Relaxed crystal structures

C4H10TeS2Br4 (P1), relaxed in r2SCAN+D4:
{"group": "P1", "cell": {"a": 7.116, "b": 7.593, "c": 7.679, "alpha": 110.85, "beta": 112.9, "gamma": 98.19}, "sites": [["C", "1a", 0, 0, 0], ["C", "1a", 0.1262, 0.9173, 0.8899], ["C", "1a", 0.4172, 0.279, 0.0016], ["C", "1a", 0.597, 0.7334, 0.6566], ["H", "1a", 0.036, 0.7665, 0.7621], ["H", "1a", 0.0826, 0.1559, 0.1167], ["H", "1a", 0.2724, 0.9101, 1.0042], ["H", "1a", 0.3505, 0.3627, 0.0961], ["H", "1a", 0.4362, 0.7199, 0.5468], ["H", "1a", 0.4828, 0.369, 0.9427], ["H", "1a", 0.5439, 0.235, 0.094], ["H", "1a", 0.5856, 0.6595, 0.7522], ["H", "1a", 0.6786, 0.669, 0.5688], ["H", "1a", 0.975, 0.9156, 0.083], ["Te", "1a", 0.8431, 0.1793, 0.615], ["S", "1a", 0.2135, 0.0581, 0.7718], ["S", "1a", 0.735, 0.9947, 0.832], ["Br", "1a", 0.4524, 0.2078, 0.4872], ["Br", "1a", 0.7057, 0.829, 0.2716], ["Br", "1a", 0.9894, 0.3984, 0.4576], ["Br", "1a", 0.991, 0.4958, 0.9951]]}

C2H6SBr2 (P21/m), relaxed in r2SCAN+D4:
{"group": "P2_1/m", "cell": {"a": 8.203, "b": 8.271, "c": 4.594, "beta": 85.89}, "sites": [["S", "2e", 0.7578, 0.25, 0.7209], ["Br", "2e", 0.0504, 0.25, 0.636], ["Br", "2e", 0.3753, 0.25, 0.5674], ["C", "4f", 0.7314, 0.4166, 0.969], ["H", "4f", 0.6107, 0.4041, 1.0825], ["H", "4f", 0.7376, 0.5274, 0.8411], ["H", "4f", 0.8263, 0.4139, 0.1225]]}

C2H6SBr4 (P21/m), relaxed in r2SCAN+D4:
{"group": "P2_1/m", "cell": {"a": 8.24, "b": 10.867, "c": 6.161, "beta": 122.1}, "sites": [["S", "2e", 0.3201, 0.25, 0.5631], ["Br", "2e", 0.5639, 0.25, 0.4845], ["Br", "2e", -0.1318, 0.25, 0.4075], ["Br", "4f", -0.0453, 0.0665, 0.1143], ["C", "4f", 0.3892, 0.377, 0.7798], ["H", "4f", 0.2913, 0.3773, 0.8482], ["H", "4f", 0.3673, 0.4601, 0.6686], ["H", "4f", 0.5378, 0.3667, -0.0639]]}

(C2H6SBr)2(TeBr6) (P-1), relaxed in r2SCAN+D4:
{"group": "P-1", "cell": {"a": 8.634, "b": 7.263, "c": 8.711, "alpha": 100.85, "beta": 105.9, "gamma": 77.11}, "sites": [["Te", "1a", 0, 0, 0], ["Br", "2i", 0.0972, 0.2348, 0.285], ["Br", "2i", 0.1463, 0.1839, 0.8525], ["Br", "2i", 0.7163, 0.25, 0.9163], ["Br", "2i", 0.452, 0.245, 0.2806], ["S", "2i", 0.7096, 0.2748, 0.3103], ["C", "2i", 0.6872, 0.5263, 0.3153], ["C", "2i", 0.7916, 0.2502, 0.519], ["H", "2i", 0.8114, 0.5545, 0.3421], ["H", "2i", 0.9162, 0.2776, 0.5496], ["H", "2i", 0.6222, 0.5593, 0.1951], ["H", "2i", 0.7947, 0.1033, 0.5323], ["H", "2i", 0.6232, 0.6036, 0.4062], ["H", "2i", 0.7189, 0.3498, 0.5934]]}

S2Br2 (Aea2), relaxed in r2SCAN+D4:
{"group": "Aea2", "cell": {"a": 6.807, "b": 13.894, "c": 5.292}, "sites": [["S", "8b", 0.9239, 0.0585, 0], ["Br", "8b", 0.0417, 0.1601, 0.2998]]}

(C2H6SBr)2(TeBr6) (P-1), relaxed in rev-vdW-DF2:
{"group": "P-1", "cell": {"a": 8.582, "b": 7.133, "c": 8.772, "alpha": 100.67, "beta": 104.99, "gamma": 76.59}, "sites": [["Te", "1a", 0, 0, 0], ["Br", "2i", 0.0965, 0.2399, 0.2834], ["Br", "2i", 0.145, 0.1919, 0.8519], ["Br", "2i", 0.7129, 0.259, 0.9229], ["Br", "2i", 0.4451, 0.2391, 0.2785], ["S", "2i", 0.7095, 0.2692, 0.3095], ["C", "2i", 0.6835, 0.5292, 0.3237], ["C", "2i", 0.7874, 0.2348, 0.516], ["H", "2i", 0.8085, 0.5606, 0.3553], ["H", "2i", 0.9137, 0.2622, 0.5505], ["H", "2i", 0.6206, 0.5688, 0.2048], ["H", "2i", 0.7899, 0.082, 0.5242], ["H", "2i", 0.614, 0.6027, 0.4142], ["H", "2i", 0.711, 0.334, 0.5916]]}

(C2H6SBr)2(TeBr6) (P21/c), relaxed in r2SCAN+D4:
{"group": "P2_1/n", "cell": {"a": 8.585, "b": 16.641, "c": 7.42, "beta": 101.63}, "sites": [["Te", "2a", 0, 0, 0], ["Br", "4e", 0.0297, 0.1374, 0.7996], ["Br", "4e", 0.1765, 0.9166, 0.8002], ["Br", "4e", 0.733, 0.9595, 0.7526], ["Br", "4e", 0.3814, 0.1425, 0.7961], ["S", "4e", 0.6337, 0.1563, 0.7697], ["C", "4e", 0.6137, 0.1545, 0.5253], ["C", "4e", 0.6624, 0.2616, 0.8124], ["H", "4e", 0.733, 0.1646, 0.5002], ["H", "4e", 0.7712, 0.2775, 0.7665], ["H", "4e", 0.5737, 0.0947, 0.4784], ["H", "4e", 0.677, 0.2709, 0.96], ["H", "4e", 0.5321, 0.2013, 0.4624], ["H", "4e", 0.5624, 0.296, 0.737]]}

(C2H6SBr)2(TeBr6) (P-1), relaxed in r2SCAN+D4:
{"group": "P-1", "cell": {"a": 9.407, "b": 8.869, "c": 6.993, "alpha": 80.75, "beta": 100.71, "gamma": 117.55}, "sites": [["Te", "1a", 0, 0, 0], ["Br", "2i", 0.2791, 0.1531, 0.822], ["Br", "2i", 0.8377, 0.1148, 0.7019], ["Br", "2i", 0.8826, 0.7032, 0.8272], ["Br", "2i", 0.654, 0.1358, 0.1849], ["S", "2i", 0.6261, 0.3636, 0.231], ["C", "2i", 0.8268, 0.489, 0.3414], ["C", "2i", 0.5227, 0.2885, 0.4432], ["H", "2i", 0.8582, 0.4109, 0.4617], ["H", "2i", 0.8276, 0.5996, 0.3916], ["H", "2i", 0.9054, 0.53, 0.2283], ["H", "2i", 0.5785, 0.2212, 0.5494], ["H", "2i", 0.396, 0.2067, 0.3973], ["H", "2i", 0.5369, 0.402, 0.5018]]}
